Relaxed structures from a DFT study of As substituting for Si at the Σ11 (113)[1-10] symmetric tilt grain boundary in fluorite CoSi2

They can include metastable forms and reference structures, such as a clean host or a free molecule. Learned potentials proposed many of the starting structures, and made any amorphous part.

A periodic cell (AsCo60Si119), relaxed in r2SCAN with the first 26 atoms held:
180
Lattice="9.3966 6.233 0 -5.638 6.233 0 0 0 24.167" pbc="T T T"
Si -1.751 3.025 0.036
Si 1.753 2.995 0.038
Si 3.632 9.229 0.038
Si 0.128 9.258 0.036
Si -3.774 4.719 1.103
Si 3.744 4.719 1.103
Si 0.012 4.784 1.135
Si 1.891 11.017 1.135
Si -1.89 6.442 1.382
Si 5.627 6.442 1.382
Si 0.009 0.153 1.489
Si 1.889 6.386 1.489
Si 1.903 6.186 22.574
Si 3.783 12.419 22.574
Si -1.891 6.326 22.694
Si 5.626 6.326 22.694
Co -0.003 2.228 22.853
Co 1.876 8.461 22.853
Si -3.765 4.527 23.04
Si 3.752 4.527 23.04
Si -0.001 4.692 23.037
Si 1.878 10.925 23.037
Co -3.831 6.83 24.094
Co 3.687 6.83 24.094
Co 0.06 6.886 24.142
Co 7.578 6.886 24.142
Co -1.873 4.11 2.031
Co 5.644 4.109 2.03
Co 1.869 4.045 2.053
Co 3.749 10.279 2.054
Si 1.881 1.766 2.288
Si -0.003 8.032 2.285
Si 3.762 8 2.289
Si 7.517 8.033 2.285
Si -0.013 3.491 3.289
Si 3.768 3.489 3.272
Si 1.867 9.724 3.289
Si 5.647 9.724 3.276
Co -0.002 1.214 3.483
Co -1.877 7.442 3.453
Co 1.875 7.447 3.481
Co 5.644 7.443 3.452
Si 1.875 5.193 4.045
Si 3.757 11.425 4.049
Si -1.879 5.199 4.053
Si 5.64 5.2 4.051
Si -3.754 6.88 4.724
Si -0.008 6.892 4.742
Si 3.763 6.88 4.718
Si 7.512 6.891 4.744
Co 3.76 4.629 5.245
Co -3.757 4.629 5.253
Co -0.006 4.635 5.26
Co 1.876 10.868 5.26
Si -1.877 8.555 5.546
Si 5.647 8.554 5.546
Si -0.006 2.328 5.554
Si 1.87 8.562 5.553
Si -1.883 4.059 6.444
Si 1.88 4.06 6.418
Si 5.632 4.06 6.438
Si 3.759 10.286 6.427
Co 1.878 1.745 6.731
Co 3.76 7.98 6.718
Co -0.009 7.997 6.765
Co 7.518 7.992 6.769
Si 0.002 5.743 7.244
Si 3.754 5.738 7.236
Si -3.763 5.731 7.252
Si 7.519 5.734 7.251
Si 1.883 7.433 7.942
Si 5.628 7.415 7.948
Si 0.005 1.187 7.952
Si -1.888 7.421 7.959
Co -1.879 5.18 8.522
Co 1.882 5.192 8.49
Co 5.626 5.176 8.506
Co 3.755 11.399 8.505
Si -1.883 2.885 8.741
Si 1.885 2.9 8.653
Si -0.022 9.121 8.741
Si 3.763 9.082 8.672
Si -0.039 4.598 9.636
Si -3.681 4.57 9.698
Si 3.825 4.603 9.691
Si 1.797 10.83 9.668
Co 0.036 2.341 10.009
Co -1.923 8.527 10.017
Co 5.614 8.496 10.004
Co 1.897 8.565 9.995
Si 1.85 6.303 10.484
Si 9.295 6.251 10.458
Si -1.814 6.057 10.636
Si 5.65 6.145 10.607
Co 1.882 4.067 10.788
Co 3.764 10.223 10.769
Si 3.756 7.782 10.949
As 1.874 1.417 10.972
Si -0.006 7.95 10.958
Si 7.521 7.953 10.963
Co 7.597 5.644 12.009
Co 0.068 5.674 12.035
Si 0.083 3.317 12.13
Si 3.688 3.289 12.127
Co -3.793 5.473 12.125
Co 3.719 5.619 12.067
Si 5.528 9.403 12.128
Si 1.997 9.482 12.123
Si 1.871 1.448 13.242
Si 3.749 7.704 13.223
Si 7.532 7.746 13.193
Si 0.016 7.772 13.192
Si -1.868 6.036 13.49
Si 5.651 6.03 13.471
Si 1.874 6.101 13.582
Si 3.758 12.314 13.577
Co 0.019 2.205 14.117
Co 5.636 8.343 14.132
Co -1.894 8.386 14.101
Co 1.89 8.438 14.142
Si -3.753 4.424 14.378
Si 0.001 4.483 14.393
Si 3.759 4.459 14.387
Si 1.878 10.713 14.383
Si -1.883 2.753 15.362
Si 1.89 2.767 15.38
Si -0.012 8.989 15.366
Si 3.776 8.986 15.381
Co -1.881 5.034 15.55
Co 5.635 5.034 15.546
Co 1.883 5.04 15.577
Co 3.763 11.265 15.573
Si 0.004 1.056 16.125
Si -1.881 7.283 16.13
Si 1.882 7.292 16.138
Si 5.637 7.275 16.155
Si -3.751 5.59 16.831
Si -0.006 5.603 16.815
Si 3.766 5.59 16.839
Si 7.515 5.599 16.813
Co 1.883 1.614 17.346
Co -0.003 7.852 17.337
Co 7.522 7.85 17.338
Co 3.761 7.845 17.354
Si -1.884 3.923 17.639
Si 1.885 3.919 17.646
Si 5.633 3.924 17.639
Si 3.765 10.15 17.644
Si 0.002 2.19 18.516
Si -1.876 8.417 18.528
Si 1.878 8.424 18.518
Si 5.644 8.418 18.53
Co 0.001 4.5 18.813
Co 1.88 10.734 18.814
Co -3.757 4.484 18.852
Co 3.762 4.482 18.855
Si -3.765 6.74 19.338
Si 0.007 6.744 19.334
Si 3.751 6.739 19.343
Si 7.526 6.744 19.335
Si -1.872 5.054 20.042
Si 1.875 5.054 20.039
Si 5.646 5.055 20.044
Si 3.755 11.287 20.039
Co 0.001 1.07 20.593
Co -1.876 7.29 20.592
Co 1.878 7.303 20.594
Co 5.642 7.291 20.592
Si 3.764 3.347 20.828
Si -0.007 3.386 20.762
Si 1.872 9.619 20.762
Si 5.644 9.582 20.826
Si 1.952 1.624 21.767
Si -0.08 7.879 21.785
Si 3.831 7.857 21.767
Si 7.439 7.878 21.785
Co 1.85 3.909 22.082
Co -1.854 3.96 22.096
Co 5.663 3.96 22.097
Co 3.729 10.142 22.082

A periodic cell (AsCo60Si119), relaxed in r2SCAN with the first 26 atoms held:
180
Lattice="9.3966 6.233 0 -5.638 6.233 0 0 0 24.167" pbc="T T T"
Si -1.751 3.025 0.036
Si 1.753 2.995 0.038
Si 3.632 9.229 0.038
Si 0.128 9.258 0.036
Si -3.774 4.719 1.103
Si 3.744 4.719 1.103
Si 0.012 4.784 1.135
Si 1.891 11.017 1.135
Si -1.89 6.442 1.382
Si 5.627 6.442 1.382
Si 0.009 0.153 1.489
Si 1.889 6.386 1.489
Si 1.903 6.186 22.574
Si 3.783 12.419 22.574
Si -1.891 6.326 22.694
Si 5.626 6.326 22.694
Co -0.003 2.228 22.853
Co 1.876 8.461 22.853
Si -3.765 4.527 23.04
Si 3.752 4.527 23.04
Si -0.001 4.692 23.037
Si 1.878 10.925 23.037
Co -3.831 6.83 24.094
Co 3.687 6.83 24.094
Co 0.06 6.886 24.142
Co 7.578 6.886 24.142
Co -1.873 4.11 2.03
Co 5.644 4.11 2.031
Co 1.87 4.045 2.054
Co 3.749 10.279 2.054
Si 1.882 1.767 2.287
Si -0.001 8.033 2.284
Si 3.761 8 2.287
Si 7.516 8.033 2.284
Si -0.012 3.492 3.288
Si 3.768 3.491 3.274
Si 1.867 9.725 3.289
Si 5.647 9.724 3.273
Co -0.004 1.215 3.481
Co -1.875 7.444 3.451
Co 1.876 7.448 3.481
Co 5.642 7.444 3.451
Si 1.877 5.194 4.046
Si 3.756 11.427 4.047
Si -1.879 5.201 4.052
Si 5.639 5.201 4.052
Si -3.753 6.882 4.72
Si -0.007 6.893 4.743
Si 3.764 6.882 4.72
Si 7.511 6.893 4.742
Co -3.759 4.631 5.248
Co 3.76 4.631 5.249
Co -0.003 4.638 5.258
Co 1.876 10.871 5.259
Si -1.875 8.557 5.544
Si 5.643 8.557 5.544
Si -0.006 2.331 5.551
Si 1.874 8.564 5.552
Si -1.883 4.063 6.437
Si 1.879 4.059 6.425
Si 5.634 4.065 6.439
Si 3.758 10.29 6.426
Co 1.878 1.748 6.722
Co 3.758 7.981 6.722
Co -0.002 8 6.762
Co 7.515 7.998 6.762
Si -3.767 5.737 7.244
Si 0.007 5.743 7.246
Si 3.751 5.738 7.245
Si 7.524 5.741 7.249
Si 0.003 1.193 7.946
Si -1.886 7.428 7.949
Si 1.883 7.429 7.948
Si 5.631 7.427 7.951
Co -1.883 5.189 8.497
Co 1.878 5.181 8.5
Co 5.636 5.191 8.503
Co 3.757 11.408 8.501
Si -1.887 2.899 8.736
Si 1.885 2.867 8.666
Si -0.006 9.133 8.736
Si 3.765 9.092 8.672
Si -3.68 4.599 9.691
Si -0.072 4.622 9.667
Si 3.836 4.605 9.69
Si 1.808 10.854 9.675
Co 0.027 2.34 9.99
Co -1.905 8.523 10.005
Co 5.614 8.516 10.007
Co 1.905 8.572 9.995
Si -0.028 0.057 10.477
Si 1.853 6.298 10.483
Si -1.865 6.152 10.596
Si 5.652 6.154 10.605
Co 1.88 4.027 10.761
Co 3.76 10.245 10.763
Si 1.878 1.543 10.915
Si 3.759 7.787 10.947
Si 0.002 7.955 10.954
Si 7.525 7.951 10.953
Co -3.82 5.577 12.032
Co 0.06 5.657 12.012
Co 7.596 5.654 12.012
Si 0.141 3.25 12.112
Si 3.611 3.222 12.11
Co 3.704 5.601 12.05
Si 5.516 9.448 12.113
Si 2.005 9.486 12.118
Si 1.861 1.432 13.165
Si 3.749 7.703 13.212
Si 0.006 7.765 13.183
Si 7.543 7.764 13.183
Si -1.892 6.036 13.451
Si 5.667 6.046 13.457
Si 1.869 6.1 13.559
Si 3.755 12.316 13.567
Co 0.021 2.203 14.138
Co -1.899 8.367 14.111
Co 1.885 8.429 14.133
Co 5.638 8.364 14.112
Si -0.035 4.526 14.315
Si 3.798 4.497 14.31
Si -3.761 4.434 14.369
Si 1.877 10.706 14.371
Si -1.886 2.75 15.362
As 1.893 2.756 15.386
Si -0.013 8.986 15.36
Si 3.771 8.978 15.374
Co -1.888 5.031 15.53
Co 5.636 5.034 15.532
Co 1.885 5.039 15.554
Co 3.761 11.255 15.562
Si -0.037 1.011 16.149
Si 1.885 7.281 16.128
Si 5.636 7.276 16.137
Si -1.842 7.24 16.154
Si -3.755 5.58 16.831
Si 0.001 5.587 16.804
Si 3.769 5.584 16.826
Si 7.504 5.586 16.809
Co 0.006 7.842 17.337
Co 3.761 7.835 17.345
Co 7.511 7.845 17.339
Co 1.882 1.604 17.357
Si -1.888 3.919 17.633
Si 5.635 3.917 17.633
Si 3.762 10.142 17.639
Si 1.887 3.941 17.698
Si -0.006 2.186 18.52
Si -1.87 8.412 18.531
Si 1.883 8.42 18.517
Si 5.637 8.413 18.53
Co -3.759 4.479 18.85
Co -0.005 4.499 18.812
Co 1.88 10.73 18.811
Co 3.766 4.481 18.853
Si -3.766 6.735 19.34
Si 0.008 6.742 19.338
Si 3.753 6.739 19.341
Si 7.523 6.74 19.338
Si -1.876 5.053 20.043
Si 1.875 5.057 20.049
Si 5.648 5.053 20.044
Si 3.753 11.286 20.037
Co 0 1.069 20.592
Co -1.876 7.29 20.591
Co 1.879 7.302 20.594
Co 5.64 7.289 20.594
Si 3.766 3.346 20.828
Si -0.008 3.385 20.762
Si 1.873 9.618 20.761
Si 5.643 9.58 20.826
Si 1.951 1.623 21.765
Si -0.08 7.878 21.785
Si 3.831 7.858 21.768
Si 7.438 7.878 21.785
Co 1.85 3.907 22.082
Co -1.854 3.96 22.096
Co 5.663 3.959 22.097
Co 3.729 10.142 22.082

A periodic cell (AsCo60Si119), relaxed in r2SCAN with the first 26 atoms held:
180
Lattice="9.3966 6.233 0 -5.638 6.233 0 0 0 24.167" pbc="T T T"
Si -1.751 3.025 0.036
Si 1.753 2.995 0.038
Si 3.632 9.229 0.038
Si 0.128 9.258 0.036
Si -3.774 4.719 1.103
Si 3.744 4.719 1.103
Si 0.012 4.784 1.135
Si 1.891 11.017 1.135
Si -1.89 6.442 1.382
Si 5.627 6.442 1.382
Si 0.009 0.153 1.489
Si 1.889 6.386 1.489
Si 1.903 6.186 22.574
Si 3.783 12.419 22.574
Si -1.891 6.326 22.694
Si 5.626 6.326 22.694
Co -0.003 2.228 22.853
Co 1.876 8.461 22.853
Si -3.765 4.527 23.04
Si 3.752 4.527 23.04
Si -0.001 4.692 23.037
Si 1.878 10.925 23.037
Co -3.831 6.83 24.094
Co 3.687 6.83 24.094
Co 0.06 6.886 24.142
Co 7.578 6.886 24.142
Co -1.873 4.11 2.031
Co 5.644 4.109 2.031
Co 1.87 4.046 2.054
Co 3.749 10.279 2.054
Si 1.883 1.767 2.288
Si -0.001 8.033 2.284
Si 3.761 8 2.287
Si 7.517 8.033 2.285
Si -0.012 3.492 3.289
Si 3.768 3.49 3.273
Si 1.867 9.725 3.288
Si 5.648 9.724 3.274
Co -0.002 1.214 3.481
Co -1.874 7.443 3.452
Co 1.876 7.448 3.481
Co 5.642 7.444 3.451
Si 1.876 5.193 4.047
Si 5.639 5.202 4.049
Si 3.758 11.427 4.046
Si -1.877 5.2 4.053
Si -3.752 6.881 4.721
Si -0.006 6.891 4.741
Si 3.764 6.882 4.721
Si 7.512 6.894 4.742
Co 3.758 4.631 5.248
Co -3.757 4.629 5.25
Co -0.003 4.635 5.26
Co 1.878 10.871 5.256
Si -1.874 8.556 5.545
Si 5.642 8.556 5.546
Si -0.002 2.329 5.553
Si 1.876 8.564 5.551
Si -1.882 4.063 6.441
Si 1.879 4.055 6.428
Si 5.635 4.068 6.427
Si 3.758 10.289 6.426
Co 1.883 1.746 6.726
Co 3.757 7.979 6.726
Co -0.001 7.996 6.761
Co 7.516 7.998 6.763
Si -3.765 5.736 7.244
Si 0.007 5.739 7.249
Si 3.751 5.736 7.243
Si 7.525 5.742 7.246
Si 0.006 1.192 7.946
Si -1.885 7.425 7.956
Si 1.885 7.427 7.953
Si 5.632 7.427 7.95
Co -1.881 5.189 8.508
Co 1.881 5.175 8.504
Co 5.636 5.193 8.502
Co 3.757 11.408 8.499
Si -1.88 2.893 8.738
Si 1.893 2.856 8.677
Si 3.765 9.092 8.674
Si -0.001 9.153 8.695
Si -3.689 4.581 9.668
Si -0.076 4.612 9.676
Si 3.842 4.589 9.694
Si 1.812 10.861 9.677
Co 0.035 2.33 9.994
Co -1.908 8.518 10.02
Co 5.616 8.512 10.009
Co 1.924 8.586 10.004
Si -0.026 0.063 10.479
Si 1.904 6.274 10.467
Si -1.911 6.087 10.629
Si 5.652 6.151 10.609
Co 1.868 4.02 10.768
Co 3.776 10.262 10.767
Si 1.878 1.537 10.954
Si 3.769 7.789 10.957
As 0.017 7.933 11.009
Si 7.528 7.954 10.958
Co 0.056 5.59 12.044
Co 7.6 5.662 12.01
Si 0.12 3.228 12.127
Co -3.825 5.582 12.071
Co 3.68 5.599 12.056
Si 5.512 9.448 12.122
Si 3.511 3.25 12.152
Si 2.12 9.522 12.153
Si 1.858 1.444 13.222
Si 3.751 7.683 13.221
Si 7.533 7.758 13.19
Si 0.011 7.7 13.253
Si -1.881 6.016 13.468
Si 5.652 6.03 13.463
Si 1.875 6.079 13.581
Si 3.744 12.322 13.585
Co 0.01 2.188 14.148
Co -1.886 8.368 14.102
Co 1.885 8.433 14.124
Co 5.631 8.36 14.118
Si -3.764 4.435 14.379
Si 3.764 4.444 14.389
Si -0.003 4.464 14.38
Si 1.872 10.711 14.393
Si -1.89 2.749 15.364
Si 1.89 2.748 15.38
Si -0.011 8.997 15.367
Si 3.77 8.98 15.379
Co -1.886 5.031 15.539
Co 5.632 5.038 15.543
Co 1.884 5.027 15.574
Co 3.758 11.257 15.576
Si 0.001 1.046 16.142
Si -1.883 7.277 16.136
Si 1.882 7.285 16.132
Si 5.637 7.278 16.146
Si -3.753 5.583 16.833
Si -0.007 5.598 16.806
Si 3.764 5.587 16.838
Si 7.511 5.598 16.816
Co 1.883 1.606 17.349
Co 3.759 7.841 17.35
Co 7.516 7.848 17.342
Co -0.002 7.85 17.335
Si -1.886 3.921 17.635
Si 1.884 3.912 17.643
Si 5.632 3.923 17.639
Si 3.763 10.146 17.645
Si 0 2.189 18.517
Si -1.876 8.414 18.529
Si 1.877 8.421 18.517
Si 5.64 8.414 18.53
Co -0.001 4.501 18.81
Co 1.878 10.731 18.814
Co -3.757 4.48 18.853
Co 3.76 4.479 18.854
Si -3.766 6.737 19.341
Si 0.007 6.744 19.334
Si 3.751 6.737 19.341
Si 7.524 6.742 19.337
Si -1.873 5.053 20.041
Si 1.874 5.053 20.037
Si 5.644 5.053 20.044
Si 3.754 11.286 20.038
Co 0 1.069 20.593
Co -1.876 7.289 20.592
Co 1.879 7.301 20.593
Co 5.64 7.289 20.593
Si 3.764 3.346 20.828
Si -0.007 3.386 20.76
Si 1.872 9.618 20.762
Si 5.644 9.579 20.827
Si 1.951 1.624 21.766
Si -0.08 7.878 21.784
Si 3.83 7.857 21.767
Si 7.438 7.878 21.785
Co 1.849 3.908 22.081
Co -1.854 3.96 22.096
Co 5.663 3.959 22.097
Co 3.729 10.142 22.082

A periodic cell (AsCo60Si119), relaxed in r2SCAN with the first 26 atoms held:
180
Lattice="9.3966 6.233 0 -5.638 6.233 0 0 0 24.167" pbc="T T T"
Si -1.751 3.025 0.036
Si 1.753 2.995 0.038
Si 3.632 9.229 0.038
Si 0.128 9.258 0.036
Si -3.774 4.719 1.103
Si 3.744 4.719 1.103
Si 0.012 4.784 1.135
Si 1.891 11.017 1.135
Si -1.89 6.442 1.382
Si 5.627 6.442 1.382
Si 0.009 0.153 1.489
Si 1.889 6.386 1.489
Si 1.903 6.186 22.574
Si 3.783 12.419 22.574
Si -1.891 6.326 22.694
Si 5.626 6.326 22.694
Co -0.003 2.228 22.853
Co 1.876 8.461 22.853
Si -3.765 4.527 23.04
Si 3.752 4.527 23.04
Si -0.001 4.692 23.037
Si 1.878 10.925 23.037
Co -3.831 6.83 24.094
Co 3.687 6.83 24.094
Co 0.06 6.886 24.142
Co 7.578 6.886 24.142
Co -1.872 4.109 2.03
Co 5.644 4.11 2.03
Co 1.869 4.046 2.054
Co 3.749 10.278 2.053
Si 1.883 1.767 2.288
Si 0 8.032 2.285
Si 3.761 8 2.288
Si 7.516 8.033 2.284
Si -0.012 3.492 3.289
Si 3.768 3.489 3.272
Si 1.867 9.723 3.287
Si 5.647 9.721 3.272
Co -0.003 1.214 3.48
Co -1.873 7.442 3.451
Co 1.877 7.447 3.482
Co 5.642 7.442 3.45
Si 1.877 5.193 4.047
Si 3.758 11.426 4.045
Si -1.875 5.2 4.051
Si 5.639 5.199 4.052
Si -3.752 6.88 4.718
Si -0.005 6.892 4.745
Si 3.764 6.881 4.722
Si 7.511 6.891 4.739
Co -3.755 4.628 5.244
Co 3.758 4.629 5.247
Co -0.002 4.636 5.261
Co 1.878 10.867 5.256
Si -1.87 8.555 5.545
Si 5.641 8.554 5.545
Si -0.004 2.329 5.55
Si 1.873 8.561 5.553
Si -1.882 4.061 6.437
Si 1.881 4.057 6.429
Si 5.633 4.058 6.433
Si 3.762 10.287 6.419
Co 1.882 1.747 6.72
Co 3.754 7.979 6.728
Co 0.001 7.996 6.768
Co 7.516 7.996 6.76
Si -3.757 5.737 7.236
Si 3.746 5.735 7.241
Si 7.526 5.744 7.236
Si 0.011 5.739 7.252
Si 0.008 1.196 7.942
Si 5.632 7.424 7.949
Si -1.887 7.422 7.951
Si 1.883 7.426 7.96
Co -1.879 5.185 8.502
Co 1.882 5.173 8.508
Co 5.627 5.184 8.489
Co 3.772 11.412 8.489
Si -1.886 2.895 8.732
Si 1.889 2.857 8.671
Si -0.013 9.126 8.744
Si 3.768 9.093 8.671
Si 1.83 10.864 9.589
Si -3.683 4.597 9.681
Si -0.07 4.619 9.675
Si 3.839 4.591 9.697
Co 0.029 2.337 9.988
Co -1.909 8.508 10.011
Co 5.612 8.524 10.001
Co 1.904 8.568 10.005
Si -0.021 0.068 10.468
Si 1.862 6.282 10.487
Si -1.882 6.138 10.607
Si 5.656 6.156 10.581
Co 1.881 4.005 10.769
Co 3.758 10.26 10.757
Si 3.776 7.756 10.948
Si 7.523 7.962 10.949
Si 1.874 1.552 10.954
Si -0.019 7.892 10.951
Co 0.065 5.619 12.01
Co 7.574 5.718 11.969
Si 0.108 3.241 12.121
Si 3.635 3.206 12.122
Co -3.827 5.594 12.065
Co 3.707 5.563 12.062
Si 5.521 9.453 12.113
As 1.941 9.586 12.128
Si 1.858 1.458 13.221
Si -0.01 7.712 13.193
Si 3.765 7.666 13.214
Si 7.53 7.771 13.187
Si -1.881 6.023 13.468
Si 5.657 6.038 13.477
Si 1.873 6.08 13.568
Si 3.736 12.331 13.584
Co 0.006 2.198 14.145
Co -1.894 8.358 14.12
Co 1.889 8.428 14.134
Co 5.631 8.376 14.117
Si -3.762 4.446 14.378
Si 3.757 4.436 14.376
Si -0.005 4.474 14.377
Si 1.883 10.697 14.523
Si -1.892 2.755 15.366
Si 1.889 2.752 15.379
Si -0.021 8.98 15.361
Si 3.777 8.984 15.377
Co -1.884 5.034 15.542
Co 1.88 5.031 15.567
Co 5.625 5.035 15.551
Co 3.77 11.27 15.587
Si 0.003 1.058 16.143
Si -1.884 7.276 16.146
Si 1.88 7.287 16.126
Si 5.635 7.281 16.143
Si -3.747 5.59 16.841
Si -0.005 5.598 16.808
Si 3.758 5.589 16.835
Si 7.511 5.61 16.838
Co 0.001 7.85 17.335
Co 3.758 7.846 17.346
Co 7.514 7.852 17.342
Co 1.882 1.612 17.354
Si -1.886 3.925 17.637
Si 1.884 3.918 17.64
Si 5.629 3.92 17.642
Si 3.765 10.148 17.652
Si -0.001 2.191 18.519
Si -1.875 8.417 18.53
Si 1.878 8.421 18.518
Si 5.638 8.417 18.53
Co 0 4.501 18.812
Co 1.878 10.729 18.818
Co -3.756 4.482 18.857
Co 3.759 4.482 18.854
Si -3.767 6.739 19.343
Si 0.007 6.744 19.334
Si 3.751 6.739 19.339
Si 7.524 6.743 19.339
Si -1.871 5.054 20.044
Si 1.874 5.054 20.038
Si 5.643 5.053 20.045
Si 3.754 11.286 20.041
Co -0.001 1.07 20.594
Co -1.876 7.29 20.593
Co 1.879 7.301 20.593
Co 5.64 7.29 20.593
Si 3.764 3.347 20.828
Si -0.007 3.387 20.761
Si 1.872 9.617 20.765
Si 5.644 9.58 20.829
Si 1.951 1.624 21.767
Si -0.079 7.878 21.784
Si 3.83 7.857 21.766
Si 7.437 7.879 21.786
Co 1.85 3.909 22.081
Co -1.854 3.96 22.097
Co 5.662 3.96 22.098
Co 3.729 10.141 22.083

A periodic cell (AsCo60Si119), relaxed in r2SCAN with the first 26 atoms held:
180
Lattice="9.3966 6.233 0 -5.638 6.233 0 0 0 24.167" pbc="T T T"
Si -1.751 3.025 0.036
Si 1.753 2.995 0.038
Si 3.632 9.229 0.038
Si 0.128 9.258 0.036
Si -3.774 4.719 1.103
Si 3.744 4.719 1.103
Si 0.012 4.784 1.135
Si 1.891 11.017 1.135
Si -1.89 6.442 1.382
Si 5.627 6.442 1.382
Si 0.009 0.153 1.489
Si 1.889 6.386 1.489
Si 1.903 6.186 22.574
Si 3.783 12.419 22.574
Si -1.891 6.326 22.694
Si 5.626 6.326 22.694
Co -0.003 2.228 22.853
Co 1.876 8.461 22.853
Si -3.765 4.527 23.04
Si 3.752 4.527 23.04
Si -0.001 4.692 23.037
Si 1.878 10.925 23.037
Co -3.831 6.83 24.094
Co 3.687 6.83 24.094
Co 0.06 6.886 24.142
Co 7.578 6.886 24.142
Co -1.873 4.11 2.031
Co 5.644 4.109 2.031
Co 1.87 4.045 2.054
Co 3.749 10.279 2.055
Si 1.882 1.766 2.289
Si -0.002 8.033 2.285
Si 3.762 8 2.288
Si 7.517 8.033 2.285
Si -0.012 3.491 3.29
Si 3.768 3.489 3.274
Si 1.867 9.725 3.29
Si 5.648 9.723 3.276
Co -0.002 1.214 3.483
Co -1.875 7.442 3.452
Co 1.876 7.447 3.481
Co 5.643 7.442 3.452
Si 1.877 5.192 4.047
Si 3.758 11.425 4.049
Si -1.878 5.199 4.055
Si 5.64 5.199 4.054
Si -3.753 6.88 4.724
Si -0.006 6.891 4.743
Si 3.764 6.879 4.719
Si 7.512 6.891 4.744
Co 3.76 4.628 5.249
Co -3.757 4.629 5.253
Co -0.003 4.635 5.262
Co 1.878 10.869 5.262
Si -1.875 8.554 5.546
Si 5.646 8.554 5.546
Si -0.004 2.328 5.554
Si 1.873 8.561 5.553
Si -1.882 4.06 6.442
Si 1.88 4.055 6.426
Si 5.635 4.059 6.439
Si 3.76 10.287 6.43
Co 1.88 1.746 6.729
Co 3.759 7.976 6.721
Co -0.004 7.994 6.764
Co 7.519 7.994 6.767
Si -3.764 5.734 7.25
Si 3.753 5.734 7.243
Si 0.006 5.738 7.252
Si 7.527 5.737 7.254
Si 1.884 7.423 7.946
Si 5.63 7.418 7.948
Si 0.006 1.189 7.956
Si -1.885 7.424 7.96
Co -1.881 5.184 8.509
Co 1.88 5.174 8.506
Co 5.635 5.181 8.504
Co 3.763 11.405 8.51
Si -1.886 2.893 8.739
Si 1.885 2.869 8.671
Si -0.005 9.126 8.735
Si 3.767 9.086 8.67
Si -3.678 4.585 9.701
Si -0.063 4.619 9.67
Si 3.831 4.601 9.686
Si 1.809 10.848 9.675
Co 0.029 2.336 10.011
Co -1.906 8.523 10.02
Co 5.613 8.504 10.002
Co 1.908 8.564 9.991
Si -0.017 0.047 10.487
Si 1.862 6.29 10.485
Si 5.648 6.147 10.601
Si -1.868 6.154 10.598
Co 1.884 4.01 10.785
Co 3.757 10.229 10.766
Si 1.88 1.552 10.912
Si 3.759 7.785 10.948
Si 0.013 7.949 10.951
Si 7.518 7.933 10.95
Co -3.812 5.513 12.042
Co 7.593 5.642 12.002
Co 0.067 5.664 11.996
Si 0.043 3.317 12.101
Si 3.724 3.286 12.098
Co 3.715 5.607 12.053
Si 5.525 9.419 12.115
Si 1.998 9.477 12.12
As 1.861 1.417 13.176
Si 3.746 7.698 13.219
Si 7.532 7.75 13.183
Si 0.011 7.76 13.184
Si -1.828 5.974 13.447
Si 5.651 6.03 13.469
Si 1.871 6.094 13.569
Si 3.713 12.269 13.563
Co 0.002 2.213 14.132
Co 5.634 8.35 14.12
Co -1.886 8.381 14.111
Co 1.884 8.424 14.139
Si -3.756 4.421 14.369
Si 0.016 4.469 14.397
Si 3.754 4.451 14.376
Si 1.861 10.689 14.391
Si -1.888 2.751 15.358
Si 1.89 2.782 15.415
Si -0.017 8.983 15.361
Si 3.771 8.979 15.376
Co -1.882 5.035 15.528
Co 5.627 5.029 15.542
Co 1.885 5.044 15.575
Co 3.761 11.261 15.56
Si -0.001 1.049 16.13
Si -1.881 7.278 16.138
Si 1.881 7.291 16.141
Si 5.635 7.273 16.146
Si -3.752 5.586 16.827
Si -0.009 5.601 16.812
Si 3.766 5.59 16.839
Si 7.511 5.596 16.808
Co 1.88 1.609 17.346
Co -0.005 7.85 17.337
Co 7.518 7.848 17.334
Co 3.761 7.845 17.352
Si -1.885 3.922 17.631
Si 5.631 3.922 17.637
Si 3.763 10.15 17.638
Si 1.885 3.923 17.654
Si -0.002 2.189 18.516
Si -1.877 8.417 18.529
Si 1.877 8.423 18.517
Si 5.644 8.416 18.529
Co -3.757 4.482 18.848
Co -0.003 4.501 18.812
Co 1.88 10.733 18.81
Co 3.761 4.482 18.857
Si -3.767 6.737 19.339
Si 0.006 6.744 19.335
Si 3.751 6.74 19.342
Si 7.525 6.743 19.334
Si -1.874 5.053 20.042
Si 1.873 5.055 20.041
Si 5.646 5.054 20.043
Si 3.754 11.286 20.037
Co 0 1.069 20.592
Co -1.878 7.29 20.591
Co 1.878 7.303 20.593
Co 5.642 7.29 20.593
Si 3.764 3.347 20.828
Si -0.008 3.386 20.761
Si 1.872 9.62 20.761
Si 5.644 9.581 20.825
Si 1.951 1.623 21.766
Si -0.08 7.878 21.784
Si 3.831 7.857 21.765
Si 7.438 7.878 21.784
Co 1.849 3.908 22.082
Co -1.854 3.96 22.096
Co 5.663 3.959 22.097
Co 3.729 10.142 22.081
